Relaxed structures: MgCu2SiTe4

In MgCu2SiTe4, every Cu atom was replaced by Li or Au. Each began in the structure of MgCu2SiTe4, and the atoms and the lattice relaxed within its symmetry.

MgCu2SiTe4 (I-42m), relaxed in HSE06 (VASP):
{"group": "I-42m", "cell": {"a": 6.151, "c": 11.851}, "sites": [["Cu", "4d", 0, 0.5, 0.25], ["Mg", "2a", 0, 0, 0], ["Si", "2b", 0, 0, 0.5], ["Te", "8i", 0.2303, 0.2303, 0.6311]]}

MgLi2SiTe4 (I-42m), relaxed in PBEsol (Quantum ESPRESSO):
{"group": "I-42m", "cell": {"a": 6.177, "c": 12.394}, "sites": [["Li", "4d", 0, 0.5, 0.25], ["Mg", "2a", 0, 0, 0], ["Si", "2b", 0, 0, 0.5], ["Te", "8i", 0.2289, 0.2289, 0.6248]]}

MgAu2SiTe4 (I-42m), relaxed in PBEsol (Quantum ESPRESSO):
{"group": "I-42m", "cell": {"a": 6.299, "c": 12.189}, "sites": [["Au", "4d", 0, 0.5, 0.25], ["Mg", "2a", 0, 0, 0], ["Si", "2b", 0, 0, 0.5], ["Te", "8i", 0.2311, 0.2311, 0.6243]]}

MgAu2SiTe4 (I-42m), relaxed in r2SCAN (VASP):
{"group": "I-42m", "cell": {"a": 6.309, "c": 12.279}, "sites": [["Au", "4d", 0, 0.5, 0.25], ["Mg", "2a", 0, 0, 0], ["Si", "2b", 0, 0, 0.5], ["Te", "8i", 0.2307, 0.2307, 0.6231]]}
